Relaxed structures from a DFT study of an O vacancy in amorphous In-Ga-Zn oxide (In:Ga:Zn = 4:1:1)

They can include metastable forms and reference structures, such as a clean host or a free molecule. Learned potentials proposed many of the starting structures, and made any amorphous part.

A periodic cell (Ga12In48O101Zn12), relaxed in r2SCAN:
173
Lattice="13.1759 0 0 0 13.1759 0 0 0 13.1759" pbc="T T T"
In 7.904 10.319 0.059
In 3.674 6.411 0.182
In 10.625 12.563 0.183
O 2.598 1.45 0.431
O 1.517 6.74 0.445
O 0.966 9.478 0.411
O 3.907 11.21 0.435
O 6.239 8.807 0.505
In 7.551 7.138 0.6
O 9.127 5.765 0.652
O 5.085 0.662 0.84
O 11.738 1.188 0.8
O 11.805 10.953 0.789
O 12.06 4.974 1.028
O 8.907 8.799 1.037
O 1.171 12.562 1.08
O 7.969 1.206 1.205
In 10.894 9.067 1.208
O 6.485 11.402 1.181
O 0.894 3.067 1.313
O 12.401 7.682 1.389
O 3.454 8.6 1.419
Ga 0.369 10.992 1.353
O 9.17 11.81 1.422
O 4.287 3.306 1.534
In 3.232 12.865 1.626
In 5.053 9.932 1.932
In 6.021 2.189 2.008
Ga 2.58 2.652 2.04
In 12.192 3.071 2.229
In 1.559 8.26 2.197
Zn 7.35 12.707 2.24
Zn 9.061 2.047 2.565
In 8.873 5.124 2.632
Ga 12.322 6.138 2.559
O 7.226 6.467 2.649
O 7.518 3.384 2.849
O 10.245 3.502 2.853
In 4.283 5.202 2.908
O 0.886 10.307 3.05
O 3.054 1.177 3.212
O 4.009 11.563 3.238
O 0.706 6.85 3.344
O 10.919 9.65 3.296
O 10.606 6.394 3.375
In 9.786 11.419 3.373
O 2.499 3.912 3.486
O 6.294 0.728 3.605
O 9.504 0.566 3.746
O 12.471 1.757 3.799
O 12.649 4.591 3.815
O 5.654 8.922 3.766
Ga 6.988 7.6 4.04
O 7.829 11.558 3.99
Zn 2.599 10.758 4.346
O 11.521 12.053 4.372
Ga 11.197 0.673 4.528
O 5.175 4.137 4.516
O 8.322 8.806 4.47
Zn 10.769 4.603 4.631
In 1.51 5.498 4.634
In 10.237 8.074 4.565
In 12.617 10.292 4.618
In 4.606 13.038 4.742
O 3.589 6.278 4.771
In 7.096 3.545 4.908
O 8.815 4.88 4.894
O 2.438 8.949 4.902
In 2.639 2.369 4.975
Zn 4.204 8.144 5.101
In 7.846 0.215 5.179
In 6.843 10.243 5.306
O 12.178 8.362 5.385
In 12.858 2.772 5.658
O 1.094 1.168 5.818
O 6.683 6.902 5.754
O 3.08 11.862 5.947
O 4.254 1.572 5.953
O 1.449 3.855 6
O 6.17 12.259 6.03
O 11.113 1.679 6.086
O 7.787 2.034 6.107
O 5.144 9.488 6.345
O 11.72 4.551 6.405
In 4.776 5.237 6.359
O 1.069 6.49 6.508
O 0.358 10.695 6.474
O 9.966 7.188 6.564
O 9.226 12.674 6.587
In 1.482 8.608 6.698
In 8.309 5.75 6.768
In 12.173 6.842 6.816
O 6.662 4.397 6.934
In 1.483 12.807 7.077
O 7.828 9.671 7.264
O 10.353 10.027 7.269
Zn 3.905 10.625 7.365
O 4.453 6.977 7.454
In 6.214 8.112 7.593
O 3.725 3.886 7.744
Zn 1.783 4.828 7.683
Ga 9.317 8.533 7.734
In 10.446 0.841 7.834
Ga 4.026 2.041 7.755
Zn 12.152 10.117 7.829
Ga 9.02 11.303 7.783
Zn 6.033 12.757 7.911
In 7.446 2.777 8.046
O 9.235 4.326 8.093
Ga 11.088 4.417 8.145
O 13.159 8.436 8.256
O 2.731 9.219 8.311
O 2.757 0.913 8.445
O 5.739 1.477 8.422
O 7.962 7.1 8.441
O 12.476 0.859 8.546
O 11.83 6.014 8.684
O 4.611 11.723 8.816
O 1.181 11.866 8.897
O 7.567 11.866 8.966
O 10.296 12.17 9.03
O 8.94 1.573 9.118
O 2.081 6.223 9.236
O 1.324 3.748 9.296
In 3.741 7.519 9.393
O 11.322 3.21 9.491
O 9.862 8.44 9.544
O 5.57 8.777 9.526
In 1.227 9.885 9.725
Zn 6.06 10.71 9.697
In 0.069 2.318 9.927
In 0.17 6.764 9.853
O 12.293 10.498 9.974
In 12.432 12.566 10.016
In 2.907 12.699 10.046
O 7.235 3.491 10.104
In 9.333 3.568 10.241
In 3.097 4.462 10.168
O 4.736 5.789 10.167
Ga 8.753 7.069 10.18
Zn 5.821 1.519 10.378
In 8.878 12.889 10.43
O 4.558 3.046 10.809
O 9.633 5.606 10.865
In 10.662 9.692 10.961
O 2.528 10.867 11.025
O 0.796 0.508 11.053
O 0.834 8.324 11.082
O 4.419 0.358 11.28
In 6.015 4.631 11.359
O 10.88 0.261 11.451
O 7.265 0.558 11.539
O 7.861 7.803 11.587
In 5.837 8.338 11.62
O 6.367 10.625 11.611
O 3.755 8.011 11.71
O 12.734 6.049 11.785
O 9.407 11.12 11.85
O 12.923 2.906 11.984
O 9.381 2.765 12.183
Zn 11.157 2.131 12.307
O 2.745 4.595 12.308
O 11.279 8.26 12.34
In 10.779 6 12.629
In 5.501 12.287 12.602
Ga 7.812 1.949 12.69
In 4.24 2.268 12.699
O 5.833 6.201 12.75
In 2.855 9.667 12.658
Ga 0.112 7.799 12.753
O 6.357 3.05 12.909
In 0.737 4.675 12.994
In 0.602 1.146 13.107

A periodic cell (Ga12In48O101Zn12), relaxed in HSE06:
173
Lattice="13.1759 0 0 0 13.1759 0 0 0 13.1759" pbc="T T T"
In 7.898 10.303 0.035
In 3.67 6.406 0.217
In 10.635 12.554 0.192
O 2.589 1.455 0.423
O 1.506 6.777 0.432
O 0.976 9.504 0.383
O 3.91 11.215 0.432
O 6.241 8.793 0.5
O 9.147 5.786 0.646
In 7.558 7.135 0.587
O 5.085 0.643 0.841
O 11.738 1.172 0.81
O 11.809 10.955 0.802
O 12.069 5.014 1.034
O 8.919 8.802 0.995
O 1.173 12.566 1.088
O 7.962 1.212 1.205
In 10.891 9.081 1.212
O 6.496 11.383 1.168
O 0.889 3.073 1.325
Ga 0.376 10.995 1.35
O 12.414 7.728 1.402
O 3.439 8.637 1.431
O 9.184 11.819 1.426
O 4.299 3.267 1.545
In 3.224 12.865 1.621
In 5.06 9.924 1.919
In 6.037 2.18 2.011
Ga 2.582 2.648 2.038
In 1.541 8.258 2.155
Zn 7.356 12.693 2.231
In 12.217 3.115 2.269
Zn 9.071 2.051 2.564
In 8.894 5.133 2.617
Ga 12.327 6.176 2.563
O 7.275 6.489 2.639
O 7.534 3.384 2.841
O 10.256 3.516 2.826
In 4.259 5.201 2.9
O 0.877 10.297 3.046
O 2.999 1.165 3.198
O 4.006 11.576 3.23
O 0.738 6.853 3.33
O 10.901 9.661 3.3
O 10.606 6.422 3.37
In 9.792 11.434 3.368
O 2.504 3.896 3.502
O 6.295 0.711 3.591
O 5.665 8.921 3.75
O 9.509 0.577 3.757
O 12.454 1.809 3.848
O 12.643 4.643 3.806
Ga 7 7.605 4.033
O 7.851 11.557 4.008
Zn 2.603 10.753 4.333
O 11.526 12.059 4.354
Ga 11.201 0.675 4.533
O 5.232 4.196 4.482
O 8.326 8.808 4.48
Zn 10.784 4.621 4.63
In 1.502 5.491 4.636
In 10.234 8.084 4.565
In 12.613 10.294 4.606
In 4.622 13.022 4.733
O 3.581 6.264 4.775
In 7.124 3.568 4.892
O 8.83 4.89 4.888
O 2.462 8.966 4.946
In 2.58 2.332 4.962
Zn 4.214 8.135 5.069
In 7.848 0.216 5.178
In 6.869 10.238 5.315
O 12.161 8.377 5.383
In 12.837 2.737 5.743
O 6.703 6.909 5.746
O 1.074 1.143 5.856
O 4.221 1.553 5.9
O 3.101 11.843 5.943
O 1.411 3.837 5.988
O 6.175 12.255 6.02
O 11.111 1.633 6.115
O 7.756 2.038 6.086
In 4.791 5.23 6.329
O 5.18 9.462 6.334
O 11.709 4.528 6.421
O 1.057 6.495 6.493
O 0.359 10.699 6.452
O 9.974 7.195 6.564
O 9.196 12.676 6.607
In 1.483 8.599 6.701
In 8.315 5.759 6.759
In 12.181 6.853 6.805
O 6.68 4.403 6.918
In 1.532 12.773 7.068
O 7.834 9.669 7.271
O 10.35 10.034 7.296
Zn 3.925 10.581 7.343
O 4.49 6.941 7.467
O 3.731 3.859 7.644
In 6.223 8.095 7.592
Ga 4.043 2.026 7.706
Zn 1.824 4.757 7.693
Ga 9.322 8.534 7.741
Zn 12.161 10.128 7.81
Ga 9.015 11.301 7.798
In 10.42 0.826 7.854
Zn 6.054 12.746 7.913
In 7.449 2.788 8.03
O 9.225 4.348 8.097
Ga 11.071 4.449 8.161
O 13.163 8.451 8.243
O 2.728 9.191 8.317
O 2.824 0.855 8.408
O 5.748 1.481 8.405
O 7.974 7.107 8.434
O 12.413 0.9 8.616
O 11.846 6.038 8.666
O 4.641 11.678 8.795
O 1.197 11.881 8.898
O 7.57 11.855 8.982
O 10.277 12.177 9.044
O 8.93 1.595 9.111
O 2.06 6.188 9.241
O 1.376 3.658 9.304
In 3.739 7.475 9.375
O 11.309 3.282 9.533
O 5.564 8.735 9.53
O 9.852 8.452 9.557
In 1.231 9.902 9.72
Zn 6.081 10.67 9.701
In 0.168 6.787 9.842
In 0.019 2.346 9.981
O 12.297 10.526 9.978
In 2.992 12.645 9.991
In 12.424 12.585 10.037
O 7.214 3.508 10.093
In 9.309 3.584 10.245
O 4.68 5.753 10.191
Ga 8.746 7.08 10.18
In 3.041 4.458 10.259
Zn 5.819 1.541 10.368
In 8.875 12.887 10.442
O 4.524 3.04 10.851
O 9.628 5.62 10.864
In 10.678 9.697 10.956
O 2.548 10.861 11.01
O 0.707 0.537 11.092
O 0.813 8.343 11.056
O 4.442 0.332 11.263
In 5.986 4.615 11.363
O 10.831 0.253 11.476
O 7.276 0.564 11.531
O 7.836 7.795 11.578
In 5.82 8.309 11.627
O 6.356 10.615 11.618
O 3.751 8.005 11.736
O 12.73 6.07 11.776
O 9.406 11.092 11.846
O 12.895 2.939 12.022
O 9.364 2.775 12.174
Zn 11.134 2.124 12.34
O 2.7 4.629 12.349
O 11.291 8.275 12.342
In 10.782 6.018 12.613
In 5.498 12.271 12.604
Ga 7.811 1.944 12.689
In 4.259 2.22 12.719
O 5.838 6.189 12.737
Ga 0.107 7.822 12.737
In 2.868 9.674 12.654
O 6.349 3.032 12.898
In 0.708 4.699 13.015
In 0.588 1.158 13.127

A periodic cell (Ga12In48O101Zn12), relaxed in r2SCAN:
173
Lattice="13.1759 0 0 0 13.1759 0 0 0 13.1759" pbc="T T T"
In 7.967 10.31 0.013
O 1.522 6.63 0.118
In 10.717 12.559 0.17
O 4.047 11.348 0.309
O 2.661 1.463 0.424
O 0.908 9.305 0.445
O 6.254 8.833 0.526
In 7.539 7.148 0.578
O 9.086 5.754 0.656
O 5.142 0.74 0.78
O 11.806 1.181 0.755
O 11.886 10.967 0.812
O 1.297 12.432 0.873
O 12.033 4.781 0.969
O 8.955 8.794 1.01
O 12.078 7.339 1.074
In 10.961 9.086 1.095
O 6.59 11.457 1.13
O 8.001 1.264 1.157
O 0.912 3.017 1.311
Ga 0.464 10.905 1.386
O 9.232 11.843 1.398
O 4.342 3.385 1.564
O 3.783 6.389 1.626
O 3.279 9.261 1.623
In 3.295 12.881 1.567
In 2.098 7.681 1.915
In 5.157 10.053 1.928
In 6.053 2.183 1.982
Ga 2.611 2.666 2.001
In 12.188 2.958 2.188
Zn 7.445 12.743 2.219
Ga 12.296 6.033 2.451
Zn 9.069 2.064 2.553
In 8.853 5.124 2.629
O 7.143 6.426 2.64
O 7.505 3.401 2.853
O 10.256 3.501 2.87
In 4.364 5.066 3.027
O 0.716 6.826 3.102
O 3.099 1.211 3.175
O 10.961 9.615 3.205
O 0.876 10.684 3.164
O 4.102 11.635 3.196
In 9.797 11.361 3.333
O 10.625 6.331 3.36
O 2.521 3.927 3.47
O 6.353 0.728 3.586
O 9.484 0.577 3.726
O 12.449 1.701 3.802
O 12.695 4.563 3.752
O 5.689 8.941 3.753
Ga 6.972 7.571 4.038
O 7.854 11.516 3.984
Zn 2.594 10.773 4.167
In 1.448 5.505 4.517
In 10.262 8.056 4.481
O 8.33 8.743 4.461
O 11.41 12.02 4.474
Ga 11.152 0.652 4.557
O 5.197 4.037 4.601
Zn 10.785 4.576 4.592
In 12.62 10.325 4.59
In 4.646 13.027 4.721
O 3.641 6.273 4.757
In 7.158 3.502 4.928
O 8.813 4.89 4.886
O 2.472 8.998 4.888
In 2.694 2.387 4.952
Zn 4.204 8.187 4.977
In 7.875 0.181 5.172
O 12.194 8.365 5.298
In 6.857 10.207 5.312
In 12.896 2.751 5.623
O 1.16 1.196 5.799
O 6.626 6.86 5.756
O 4.3 1.564 5.925
O 3.122 11.831 5.893
O 1.482 3.893 5.977
O 6.194 12.225 6.013
O 11.139 1.69 6.099
O 7.832 1.999 6.114
O 11.774 4.545 6.324
O 5.141 9.409 6.347
In 4.861 5.256 6.359
O 1.085 6.565 6.357
O 9.959 7.208 6.508
O 0.356 10.707 6.465
In 1.454 8.697 6.629
O 9.247 12.721 6.614
In 8.334 5.755 6.773
In 12.173 6.884 6.751
O 6.709 4.371 6.946
In 1.567 12.8 7.019
O 10.349 10.047 7.218
O 7.81 9.664 7.255
Zn 3.92 10.6 7.323
Zn 1.941 5.06 7.456
In 6.188 8.083 7.635
Ga 4.095 2.019 7.721
O 4.511 6.806 7.672
Ga 9.315 8.55 7.682
O 3.707 3.866 7.764
Zn 12.146 10.163 7.805
Ga 9.046 11.326 7.774
In 10.527 0.852 7.865
Zn 6.063 12.727 7.892
O 9.295 4.3 8.037
In 7.543 2.76 8.051
Ga 11.143 4.377 8.052
O 13.121 8.421 8.171
O 2.724 9.139 8.304
O 2.812 0.924 8.418
O 5.809 1.466 8.381
O 7.971 7.098 8.449
O 12.565 0.939 8.556
O 11.761 6.03 8.579
O 4.628 11.694 8.782
O 1.266 11.869 8.835
O 7.598 11.871 8.962
O 10.333 12.162 9.025
O 9.032 1.606 9.153
O 1.91 5.978 9.165
O 11.46 3.284 9.472
In 3.615 7.465 9.458
O 9.866 8.504 9.487
O 5.519 8.743 9.545
In 1.253 9.895 9.691
Zn 6.074 10.692 9.666
In 0.378 2.468 9.814
In 0.046 6.776 9.785
O 12.358 10.564 9.877
O 7.343 3.636 10.024
In 12.564 12.639 9.999
In 2.883 4.126 10.059
In 2.901 12.718 10.06
In 9.447 3.681 10.229
Ga 8.781 7.155 10.201
Zn 5.819 1.453 10.324
In 8.93 12.919 10.421
O 4.269 5.726 10.536
O 4.632 3.025 10.692
In 10.681 9.824 10.835
O 9.655 5.702 10.91
O 0.891 8.26 10.95
O 0.967 0.509 11.001
O 2.472 10.889 11.037
O 4.441 0.373 11.245
In 6.029 4.622 11.239
O 10.983 0.236 11.424
O 7.291 0.596 11.502
O 7.897 7.948 11.587
In 5.842 8.448 11.638
O 6.434 10.653 11.574
O 12.667 6.012 11.7
O 3.737 8.157 11.73
O 9.437 11.185 11.83
O 12.99 2.831 11.911
O 9.44 2.757 12.121
Zn 11.225 2.108 12.21
O 11.362 8.435 12.186
O 2.69 4.248 12.28
In 5.627 12.369 12.548
Ga 7.843 2.012 12.641
In 4.25 2.327 12.636
O 5.916 6.231 12.57
Ga 0.101 7.799 12.63
In 10.803 6.07 12.723
In 3.657 6.176 12.697
In 2.824 9.825 12.742
O 6.371 3.1 12.83
In 0.666 4.574 12.921
In 0.682 1.095 13.052

A periodic cell (Ga12In48O101Zn12), relaxed in HSE06:
173
Lattice="13.1759 0 0 0 13.1759 0 0 0 13.1759" pbc="T T T"
O 1.524 6.656 0.107
In 10.734 12.554 0.189
O 4.033 11.345 0.32
O 2.661 1.467 0.415
O 0.926 9.339 0.415
O 6.259 8.824 0.513
O 9.111 5.78 0.646
In 7.548 7.149 0.558
O 5.14 0.729 0.787
O 11.812 1.179 0.77
O 11.889 10.963 0.825
O 1.288 12.451 0.897
O 12.053 4.806 0.965
O 8.962 8.808 0.964
O 12.089 7.368 1.073
In 10.956 9.093 1.092
O 6.591 11.441 1.125
O 7.987 1.274 1.158
O 0.912 3.019 1.312
Ga 0.472 10.907 1.384
O 9.244 11.859 1.405
O 4.348 3.354 1.589
O 3.771 6.336 1.622
O 3.306 9.218 1.59
In 3.284 12.879 1.57
In 2.123 7.653 1.899
In 5.158 10.039 1.92
In 6.063 2.173 1.992
Ga 2.608 2.655 1.998
In 12.207 2.989 2.208
Zn 7.445 12.735 2.214
Ga 12.306 6.062 2.444
Zn 9.071 2.07 2.556
In 8.873 5.133 2.611
O 7.207 6.461 2.625
O 7.515 3.406 2.849
O 10.263 3.516 2.84
In 4.33 5.037 3.044
O 0.748 6.821 3.092
O 3.044 1.193 3.164
O 10.946 9.618 3.2
O 0.875 10.668 3.163
O 4.096 11.637 3.192
O 10.628 6.352 3.349
In 9.795 11.358 3.328
O 2.513 3.9 3.487
O 6.349 0.716 3.58
O 9.482 0.595 3.741
O 12.689 4.605 3.731
O 5.704 8.944 3.746
O 12.425 1.754 3.843
Ga 6.994 7.583 4.03
O 7.871 11.521 3.998
Zn 2.593 10.765 4.173
O 11.412 12.021 4.442
In 1.426 5.483 4.517
In 10.262 8.059 4.474
O 8.343 8.756 4.468
Ga 11.151 0.649 4.56
O 5.247 4.074 4.592
Zn 10.802 4.591 4.58
In 12.616 10.329 4.58
In 4.66 13.012 4.719
O 3.634 6.249 4.766
In 2.626 2.336 4.939
In 7.189 3.526 4.919
O 8.83 4.902 4.88
O 2.508 9.004 4.927
Zn 4.225 8.167 4.983
In 7.878 0.187 5.175
O 12.18 8.378 5.287
In 6.878 10.207 5.316
In 12.871 2.711 5.703
O 6.651 6.872 5.745
O 1.128 1.158 5.829
O 4.25 1.547 5.895
O 3.144 11.821 5.894
O 1.446 3.861 5.968
O 6.2 12.227 6.004
O 11.144 1.625 6.133
O 7.802 2.006 6.106
O 11.762 4.505 6.333
O 1.07 6.556 6.344
O 5.179 9.4 6.347
In 4.873 5.243 6.353
O 0.365 10.693 6.443
O 9.97 7.219 6.509
In 1.461 8.69 6.632
O 9.221 12.72 6.631
In 12.18 6.917 6.75
In 8.344 5.767 6.762
O 6.727 4.385 6.937
In 1.622 12.777 7.022
O 7.825 9.669 7.254
O 10.353 10.057 7.252
Zn 3.943 10.575 7.32
Zn 1.936 5.035 7.446
In 6.209 8.076 7.632
Ga 4.091 2.018 7.693
O 3.705 3.86 7.721
O 4.546 6.796 7.662
Ga 9.325 8.556 7.689
Zn 12.162 10.175 7.797
Ga 9.036 11.325 7.787
In 10.497 0.837 7.891
Zn 6.065 12.724 7.892
In 7.539 2.775 8.045
O 9.289 4.323 8.041
Ga 11.13 4.408 8.063
O 13.131 8.431 8.157
O 2.721 9.12 8.31
O 2.84 0.899 8.408
O 5.804 1.478 8.368
O 7.987 7.107 8.437
O 12.505 0.985 8.641
O 11.795 6.048 8.559
O 4.634 11.682 8.774
O 1.259 11.877 8.831
O 7.592 11.866 8.973
O 10.31 12.172 9.04
O 9.014 1.62 9.151
O 1.914 5.977 9.153
In 3.634 7.44 9.433
O 11.445 3.349 9.504
O 9.855 8.518 9.501
O 5.526 8.723 9.54
In 1.26 9.904 9.69
Zn 6.067 10.682 9.672
In 0.065 6.774 9.783
In 0.335 2.5 9.851
O 12.361 10.588 9.884
O 7.331 3.668 10.011
In 12.564 12.652 10.024
In 2.852 4.12 10.087
In 2.89 12.723 10.066
In 9.428 3.697 10.234
Ga 8.782 7.157 10.197
Zn 5.796 1.447 10.314
In 8.918 12.91 10.432
O 4.254 5.712 10.529
O 4.6 3.017 10.717
In 10.693 9.828 10.833
O 9.665 5.714 10.907
O 0.872 8.275 10.931
O 0.962 0.503 11.023
O 2.481 10.889 11.027
O 4.441 0.353 11.246
In 6.004 4.609 11.236
O 10.972 0.214 11.453
O 7.289 0.592 11.498
O 7.869 7.92 11.573
In 5.837 8.436 11.634
O 6.414 10.649 11.583
O 12.675 6.025 11.696
O 3.744 8.15 11.723
O 9.429 11.166 11.821
O 12.976 2.829 11.934
O 9.422 2.749 12.105
Zn 11.206 2.095 12.235
O 11.373 8.452 12.187
O 2.664 4.282 12.283
Ga 7.833 2.003 12.637
O 5.907 6.215 12.562
Ga 0.108 7.825 12.625
In 5.608 12.355 12.558
In 4.266 2.297 12.651
In 10.819 6.089 12.713
In 3.657 6.179 12.691
In 2.836 9.818 12.728
O 6.357 3.086 12.813
In 0.658 4.587 12.922
In 0.68 1.103 13.062
In 7.957 10.309 13.17

A periodic cell (Ga12In48O101Zn12), relaxed in r2SCAN:
173
Lattice="13.1759 0 0 0 13.1759 0 0 0 13.1759" pbc="T T T"
O 1.531 6.614 0.123
O 4.136 11.344 0.345
O 2.67 1.448 0.413
In 10.632 12.54 0.394
O 6.208 8.785 0.484
O 0.975 9.275 0.452
In 7.531 7.135 0.635
O 11.944 10.889 0.624
O 9.111 5.788 0.665
O 5.183 0.705 0.837
O 11.869 1.202 0.842
O 1.332 12.395 0.854
O 12.05 4.819 0.964
O 8.922 8.836 1.037
O 12.136 7.383 1.091
In 10.946 9.075 1.099
O 6.802 11.417 1.054
O 8.029 1.156 1.198
O 0.938 3.049 1.279
Ga 0.468 10.873 1.357
O 4.318 3.405 1.516
O 3.805 6.4 1.604
In 3.306 12.871 1.578
O 3.309 9.29 1.665
In 2.118 7.699 1.909
In 5.216 10.051 1.907
In 6.04 2.254 1.971
Ga 2.613 2.677 1.993
In 12.232 3.007 2.213
Zn 7.129 12.771 2.304
Zn 9.081 2.092 2.526
Ga 12.325 6.074 2.456
In 8.905 5.149 2.641
O 7.169 6.42 2.659
O 7.529 3.417 2.825
O 10.279 3.521 2.848
In 4.344 5.084 3.03
In 9.84 11.606 2.998
O 0.76 6.842 3.118
O 3.058 1.208 3.157
O 10.931 9.717 3.16
O 0.864 10.697 3.151
O 4.161 11.643 3.196
O 10.641 6.395 3.361
O 2.529 3.924 3.467
O 6.293 0.8 3.623
O 12.693 4.623 3.745
O 5.721 8.949 3.726
O 9.491 0.675 3.76
O 12.467 1.78 3.862
O 7.908 11.58 3.869
Ga 6.996 7.579 4.043
Zn 2.609 10.749 4.113
O 11.361 12.077 4.414
In 1.457 5.508 4.545
In 10.283 8.15 4.455
O 8.335 8.765 4.467
Ga 11.169 0.7 4.574
O 5.225 4.052 4.571
Zn 10.825 4.599 4.595
In 12.574 10.412 4.577
O 3.648 6.277 4.754
In 4.638 13.026 4.76
In 2.643 2.349 4.938
In 7.179 3.507 4.912
O 8.85 4.876 4.884
O 2.5 9 4.892
Zn 4.233 8.188 4.987
In 7.919 0.183 5.165
O 12.206 8.434 5.297
In 6.92 10.24 5.252
In 12.895 2.727 5.734
O 6.672 6.861 5.743
O 1.14 1.158 5.846
O 4.273 1.575 5.92
O 1.488 3.869 5.947
O 3.126 11.827 5.863
O 6.239 12.223 5.986
O 7.84 1.999 6.107
O 11.134 1.667 6.156
O 5.196 9.438 6.304
O 11.772 4.525 6.355
In 4.831 5.22 6.366
O 1.038 6.528 6.388
O 9.976 7.219 6.488
O 0.352 10.763 6.453
In 1.441 8.684 6.601
O 9.208 12.691 6.663
In 8.343 5.759 6.757
In 12.154 6.922 6.753
O 6.717 4.372 6.926
In 1.552 12.733 7.024
O 7.841 9.673 7.244
O 10.37 10.049 7.233
Zn 3.935 10.596 7.272
Zn 1.698 4.911 7.587
O 4.565 6.841 7.602
In 6.236 8.096 7.582
Ga 4.09 2.005 7.724
Ga 9.345 8.546 7.683
O 3.795 3.858 7.794
Zn 12.166 10.173 7.806
Ga 9.025 11.284 7.814
In 10.455 0.8 7.884
Zn 6.1 12.715 7.884
In 7.537 2.761 8.037
O 9.269 4.321 8.061
Ga 11.116 4.411 8.078
O 13.14 8.441 8.154
O 2.733 9.199 8.249
O 2.822 0.898 8.422
O 5.817 1.449 8.372
O 7.994 7.109 8.443
O 12.453 0.83 8.606
O 11.786 6.045 8.595
O 4.626 11.698 8.743
O 1.251 11.866 8.875
O 7.579 11.845 8.997
O 1.275 3.704 9.123
O 10.302 12.104 9.091
O 8.987 1.57 9.18
O 2.042 6.182 9.153
In 3.665 7.527 9.366
O 11.352 3.266 9.475
O 9.875 8.512 9.496
O 5.533 8.725 9.509
Zn 6.034 10.671 9.637
In 1.281 9.89 9.698
In 0.122 6.756 9.778
In 0.065 2.312 9.902
O 12.364 10.516 9.897
In 3.091 4.296 9.964
In 2.932 12.705 10.039
O 7.318 3.561 10.05
In 12.506 12.563 10.086
Ga 8.788 7.174 10.201
Zn 5.855 1.472 10.312
In 9.406 3.651 10.261
O 4.455 5.824 10.516
In 8.932 12.88 10.481
O 4.665 3.045 10.717
O 9.586 5.69 10.928
In 10.698 9.805 10.874
O 0.908 0.514 11.017
O 0.831 8.296 10.965
O 2.521 10.889 11.043
O 4.463 0.385 11.255
In 6.093 4.604 11.302
O 7.282 0.561 11.532
O 6.32 10.603 11.537
O 10.945 0.165 11.564
O 7.894 8.018 11.583
In 5.793 8.32 11.592
O 12.678 6.005 11.681
O 3.706 8.147 11.734
O 12.925 2.823 11.94
O 9.395 11.129 11.869
O 2.666 4.293 12.141
O 9.416 2.74 12.165
O 11.288 8.35 12.196
Zn 11.172 2.047 12.349
In 5.682 12.371 12.544
In 4.254 2.283 12.616
O 5.955 6.208 12.616
Ga 0.115 7.791 12.645
Ga 7.854 1.939 12.698
In 10.812 6.089 12.701
In 3.636 6.171 12.683
In 2.875 9.843 12.764
O 6.389 3.047 12.884
In 0.663 4.58 12.881
In 7.882 10.092 12.942
In 0.675 1.077 13.083
